Relaxed point defects in ZrMnSi2 (Immm)

Each is one defect in a periodic cell, named by the atoms that it adds and removes. Nearby atoms may have rearranged, and its site needn't be the most stable one. Unless it was free, the lattice is the bulk crystal's, which may come from another functional.

As in place of one Zr atom (AsMn24Si48Zr23), relaxed in r2SCAN:
96
Lattice="-5.1635 7.9134 0 0 15.8269 0 0 31.6537 -17.4123" pbc="T T T"
Si -1.311 47.482 -17.385
Zr -2.581 33.579 -15.769
Zr -2.598 37.669 -15.756
Zr -2.598 41.468 -15.756
Zr -2.581 45.558 -15.769
Si -0.025 28.864 -15.042
Si -0.025 34.447 -15.042
Si -0.001 36.792 -15.001
Si -0.001 42.345 -15.002
Zr -5.139 47.482 -14.98
As -4.594 39.569 -14.623
Si -2.652 35.625 -13.897
Si -2.652 43.512 -13.897
Si -2.611 31.655 -13.704
Si -2.341 39.569 -13.613
Mn -1.322 29.653 -13.077
Mn -1.322 33.657 -13.077
Mn -3.888 37.645 -13.064
Mn -3.888 41.492 -13.064
Mn -1.285 25.754 -13.038
Mn -3.883 33.648 -13.049
Mn -1.285 37.556 -13.038
Mn -3.883 45.489 -13.048
Si -5.144 35.628 -12.385
Si -5.144 43.509 -12.385
Si -5.111 31.655 -12.241
Si -0.29 31.655 -12.185
Zr -2.585 27.685 -11.157
Zr -2.585 35.626 -11.157
Si -2.574 24.915 -11.092
Si -2.6 30.471 -11.107
Si -2.6 32.84 -11.107
Si -2.574 38.395 -11.092
Zr -0.003 21.704 -10.352
Zr -0.003 25.78 -10.352
Zr -0.004 29.626 -10.344
Zr -0.004 33.684 -10.344
Si -1.243 19.782 -8.708
Mn -2.581 21.774 -8.7
Si -3.922 23.742 -8.702
Si -1.241 23.742 -8.708
Mn -2.581 25.709 -8.7
Si -3.924 27.697 -8.707
Si -1.243 27.701 -8.708
Mn -2.584 29.692 -8.712
Si -3.926 31.655 -8.72
Si -1.242 31.655 -8.692
Mn -2.584 33.618 -8.712
Si -3.924 35.613 -8.707
Zr -0.001 13.796 -7.063
Zr -0.001 17.861 -7.063
Zr 0 21.707 -7.066
Zr 0 25.777 -7.066
Si -2.584 17.001 -6.311
Zr -2.583 19.785 -6.26
Si -2.579 22.569 -6.304
Si -2.579 24.915 -6.304
Zr -2.583 27.699 -6.26
Si -2.584 30.483 -6.311
Si -0.002 15.828 -5.191
Si -0.002 23.742 -5.195
Si -0.001 11.873 -5.03
Si -0.001 19.784 -5.03
Mn -1.293 13.853 -4.365
Mn -3.873 17.808 -4.364
Mn -1.293 17.804 -4.365
Mn -3.872 21.765 -4.363
Mn -1.289 21.762 -4.363
Mn -3.872 25.719 -4.363
Mn -1.289 25.722 -4.363
Mn -3.873 29.676 -4.364
Si -2.588 15.828 -3.69
Si -2.579 23.742 -3.692
Si -2.583 11.872 -3.528
Si -2.583 19.784 -3.528
Zr -0.001 7.915 -2.466
Zr -0.007 15.828 -2.459
Si -5.159 13.047 -2.411
Si -0.001 13.044 -2.429
Si -5.159 18.609 -2.411
Si -0.001 18.612 -2.43
Zr -2.583 9.839 -1.655
Zr -2.577 13.909 -1.657
Zr -2.577 17.748 -1.657
Zr -2.583 21.818 -1.655
Mn -0.001 2.012 -0.026
Si -1.351 3.969 -0.012
Si -3.841 7.915 -0.031
Si -1.348 7.915 -0.008
Si -3.81 11.879 -0.005
Si -1.351 11.861 -0.012
Mn -5.161 13.844 -0.002
Mn -0.001 13.818 -0.026
Si -3.805 15.828 -0.012
Mn -5.161 17.813 -0.002
Si -3.811 19.777 -0.004

As in place of one Mn atom (AsMn23Si48Zr24, net moment 0.7 μB), relaxed in r2SCAN:
96
Lattice="-5.1635 7.9134 0 0 15.8269 0 0 31.6537 -17.4123" pbc="T T T"
Si -1.349 39.569 -17.408
Mn -0.016 41.559 -17.397
Mn -0.005 45.481 -17.401
Si -1.333 47.482 -17.41
Zr -2.605 33.569 -15.772
Zr -2.575 37.618 -15.785
Zr -2.595 41.508 -15.778
Zr -2.581 45.572 -15.79
Si -0.101 34.48 -15.209
Si -0.002 28.885 -14.99
Si -5.143 44.701 -14.985
Zr -5.157 47.472 -14.967
Si -5.159 50.257 -15.001
Zr -5.151 39.569 -14.945
Si -2.257 43.597 -13.959
Si -2.644 35.635 -13.884
Si -2.483 39.482 -13.785
Si -2.589 31.635 -13.738
Mn -1.291 29.675 -13.059
Mn -3.873 33.632 -13.059
Mn -1.258 33.645 -13.077
Mn -1.291 37.589 -13.059
As -3.873 41.545 -13.059
Mn -3.857 45.44 -13.071
Mn -3.889 37.651 -13.047
Mn -1.324 41.532 -13.041
Si -5.156 35.629 -12.38
Si -0.099 35.695 -12.333
Si -5.101 31.629 -12.234
Si -0.325 31.58 -12.16
Zr -2.594 27.695 -11.174
Zr -2.588 35.619 -11.152
Si -2.58 30.465 -11.129
Si -2.586 32.834 -11.117
Si -2.602 38.39 -11.133
Si -2.481 24.87 -10.909
Zr -0.007 21.733 -10.333
Zr 0 29.606 -10.329
Zr -5.141 33.695 -10.346
Zr -5.151 41.583 -10.341
Si -1.233 19.782 -8.71
Mn -2.578 21.777 -8.702
Si -1.239 23.754 -8.675
Mn -2.58 25.715 -8.65
Si -3.915 27.704 -8.703
Si -1.249 27.695 -8.708
Mn -2.577 29.696 -8.717
Si -3.921 31.663 -8.689
Si -1.224 31.653 -8.707
Mn -2.566 33.619 -8.721
Si -3.916 35.609 -8.696
Si -3.917 23.736 -8.638
Zr -0.003 13.783 -7.054
Zr -5.161 25.779 -7.056
Zr -5.161 29.619 -7.059
Zr -5.16 33.691 -7.057
Si -2.58 16.999 -6.306
Zr -2.577 19.782 -6.255
Si -2.581 22.563 -6.294
Si -2.581 24.911 -6.285
Zr -2.579 27.696 -6.257
Si -2.58 30.481 -6.306
Si -5.145 23.741 -5.177
Si -0.016 23.742 -5.18
Si -5.161 19.782 -5.016
Si -5.16 27.698 -5.022
Mn -1.291 13.848 -4.353
Mn -3.873 17.805 -4.353
Mn -1.291 17.802 -4.357
Mn -1.291 21.762 -4.353
Mn -3.873 25.719 -4.353
Mn -3.875 29.682 -4.357
Mn -1.291 9.895 -4.349
Mn -3.871 21.756 -4.349
Si -2.584 15.828 -3.69
Si -2.585 23.74 -3.684
Si -2.6 11.869 -3.529
Si -2.566 19.782 -3.526
Zr -0.005 7.915 -2.451
Si 0 5.134 -2.412
Si -0.002 10.698 -2.4
Si -0.001 13.043 -2.4
Zr -0.002 15.828 -2.449
Si -0.001 18.613 -2.421
Zr -2.585 9.832 -1.65
Zr -2.579 13.914 -1.653
Zr -2.585 17.746 -1.65
Zr -2.584 21.819 -1.647
Mn -0.002 1.982 -0.056
Si -3.829 11.875 -0.068
Si -1.343 3.943 -0.031
Mn -0.004 5.92 -0.004
Si -3.83 7.906 -0.003
Si -1.357 11.871 0.001
Si -3.829 15.829 -0.01
Si -3.824 19.774 -0.017

As in place of one Si atom (AsMn24Si47Zr24, net moment 0.2 μB), relaxed in r2SCAN:
96
Lattice="-5.1635 7.9134 0 0 15.8269 0 0 31.6537 -17.4123" pbc="T T T"
Si -1.336 39.568 -17.405
Si -1.335 43.526 -17.408
Mn -5.161 45.479 -17.394
Si -3.823 47.481 -17.405
Si -1.338 47.481 -17.41
Mn -5.161 49.474 -17.408
Si -3.824 51.44 -17.409
Mn -5.161 53.404 -17.402
Zr -2.577 33.591 -15.77
Zr -2.572 37.631 -15.771
Zr -2.582 41.504 -15.77
Zr -2.587 45.543 -15.771
Si -5.161 36.777 -14.987
Zr -5.162 39.528 -14.954
As -5.161 42.308 -15.031
Si -5.161 44.72 -15.007
Zr -5.161 47.495 -14.955
Si -5.161 50.258 -14.998
Si -2.715 35.63 -13.882
Si -2.449 43.542 -13.882
Si -2.582 31.651 -13.73
Si -2.578 39.565 -13.728
Mn -1.286 25.709 -13.053
Mn -1.281 29.689 -13.05
Mn -3.872 33.623 -13.054
Mn -3.876 37.602 -13.051
Mn -1.289 37.565 -13.072
Mn -3.868 45.478 -13.072
Mn -1.296 33.647 -13.038
Mn -3.863 41.56 -13.037
Si -5.159 35.613 -12.389
Si -5.159 43.541 -12.314
Si -5.16 31.648 -12.225
Si -5.156 39.564 -12.22
Zr -2.574 27.7 -11.151
Zr -2.583 35.612 -11.152
Si -2.57 24.913 -11.104
Si -2.578 30.481 -11.118
Si -2.587 32.826 -11.104
Si -2.581 38.394 -11.117
Zr -5.16 29.637 -10.335
Zr -5.16 33.686 -10.348
Zr -5.161 37.535 -10.346
Zr -5.16 41.591 -10.337
Si -1.239 19.786 -8.701
Mn -2.579 21.778 -8.705
Si -3.921 23.741 -8.699
Si -1.237 23.745 -8.695
Mn -2.58 25.707 -8.703
Si -3.918 27.7 -8.701
Si -1.239 27.698 -8.703
Mn -2.579 29.691 -8.705
Si -3.921 31.658 -8.696
Si -1.237 31.654 -8.697
Mn -2.577 33.621 -8.703
Si -3.919 35.611 -8.703
Zr -5.161 21.708 -7.058
Zr -5.161 25.776 -7.058
Zr -5.161 29.622 -7.055
Zr -5.161 33.69 -7.059
Si -2.58 17.002 -6.298
Zr -2.579 19.786 -6.254
Si -2.579 22.569 -6.297
Si -2.578 24.915 -6.298
Zr -2.579 27.699 -6.254
Si -2.579 30.482 -6.298
Si -5.16 23.742 -5.183
Si -5.161 31.656 -5.18
Si -5.161 19.785 -5.021
Si -5.161 27.699 -5.02
Mn -1.287 9.896 -4.352
Mn -1.288 13.849 -4.351
Mn -3.87 13.851 -4.35
Mn -3.872 17.809 -4.352
Mn -1.289 17.807 -4.357
Mn -3.871 21.762 -4.352
Mn -1.288 21.764 -4.351
Mn -3.869 25.72 -4.357
Si -2.58 15.831 -3.692
Si -2.579 23.744 -3.692
Si -2.591 11.871 -3.525
Si -2.569 19.784 -3.525
Zr -5.161 23.745 -2.452
Si -5.161 13.049 -2.403
Zr -5.161 15.83 -2.447
Si -5.161 18.613 -2.402
Si -5.161 20.96 -2.399
Si -5.161 26.527 -2.428
Zr -2.575 9.831 -1.647
Zr -2.573 13.918 -1.649
Zr -2.583 17.745 -1.647
Zr -2.585 21.831 -1.649
Si -1.362 3.972 -0.096
Si -3.798 11.886 -0.1
Si -3.821 7.913 0.001
Mn -5.161 9.911 -0.042
